Relaxed point defects in HfNi4Si2 (P42/mnm)

Each is one defect in a periodic cell, named by the atoms that it adds and removes. Nearby atoms may have rearranged, and its site needn't be the most stable one. Unless it was free, the lattice is the bulk crystal's, which may come from another functional.

One interstitial C atom (CHf8Ni32Si16), relaxed in r2SCAN with the lattice free:
57
Lattice="-6.8668 -6.9539 0 -6.8781 6.9652 0 6.8725 -0.0057 -7.3027" pbc="T T T"
Ni 0.64 -4.578 -5.487
Hf -3.463 -3.455 -5.498
Ni -0.597 -2.387 -5.49
Si -5.368 -1.497 -5.478
Si 1.522 -1.54 -5.485
Ni -2.336 -0.626 -5.487
Ni -4.525 0.619 -5.477
Ni 2.314 0.599 -5.486
Si -1.501 1.485 -5.473
Hf -3.421 3.455 -5.466
Si -1.482 -5.343 -5.444
Ni 0.616 2.367 -5.435
Ni -0.599 4.58 -5.413
Ni -2.298 6.405 -5.423
Ni -2.824 -5.838 -3.654
Si -4.923 -4.997 -3.652
Ni -5.742 -2.862 -3.65
Si -1.93 -1.965 -3.684
Ni -4.033 -1.099 -3.653
Hf 0.01 0 -3.663
Ni -2.829 1.122 -3.659
Si -4.928 1.962 -3.66
Ni -1.094 2.878 -3.681
Ni -5.748 4.098 -3.662
Ni -4.039 5.86 -3.659
Ni -1.088 -4.081 -3.631
Hf -6.863 0.006 -3.649
Si -1.936 4.995 -3.628
Ni -0.593 -2.379 -1.899
Ni -2.292 -0.555 -1.889
Si -1.488 1.617 -1.868
Ni -6.256 2.373 -1.878
Ni -6.233 -4.573 -1.825
Hf -3.415 -3.505 -1.847
Ni -7.469 -2.381 -1.822
Si -5.35 -1.534 -1.827
Ni -9.208 -0.62 -1.825
Ni -11.397 0.624 -1.836
Ni -4.559 0.605 -1.826
Si -8.374 1.491 -1.839
Hf -3.469 3.504 -1.815
Si -5.374 5.463 -1.834
Ni -7.941 -4.06 -0.005
Ni -5.737 -2.862 -0.005
Si -8.803 -1.945 -0.005
Ni -3.938 -1.207 -0.005
Ni -10.922 -1.103 -0.005
C -2.245 -0.412 -0.005
Hf -6.85 -0.033 -0.005
Hf -0.027 0.017 -0.005
Ni -9.69 1.094 -0.005
Ni -2.892 1.291 -0.005
Si -11.792 1.96 -0.005
Si -5.036 2.02 -0.005
Ni -7.86 2.721 -0.005
Ni -5.849 4.151 -0.005
Si -8.63 4.753 -0.005
